Relaxed crystal structures

BaFeRhAs2 (I-4m2), relaxed in r2SCAN:
{"group": "I-4m2", "cell": {"a": 4.112, "c": 12.677}, "sites": [["Ba", "2a", 0, 0, 0], ["Fe", "2c", 0, 0.5, 0.25], ["Rh", "2d", 0, 0.5, 0.75], ["As", "4e", 0, 0, 0.3526]]}

FeRhAs (Pnma), relaxed in r2SCAN:
{"group": "Pnma", "cell": {"a": 6.196, "b": 3.806, "c": 7.306}, "sites": [["Fe", "4c", 0.034, 0.25, 0.6722], ["Rh", "4c", 0.1446, 0.25, 0.0725], ["As", "4c", 0.7459, 0.25, 0.1142]]}

Fe4Rh (I4/m), relaxed in r2SCAN:
{"group": "I4/m", "cell": {"a": 6.52, "c": 2.913}, "sites": [["Rh", "2a", 0, 0, 0], ["Fe", "8h", 0.1953, 0.3985, 0]]}

Fe3Rh (Pm-3m), relaxed in r2SCAN:
{"group": "Pm-3m", "cell": {"a": 3.726}, "sites": [["Rh", "1a", 0, 0, 0], ["Fe", "3c", 0, 0.5, 0.5]]}
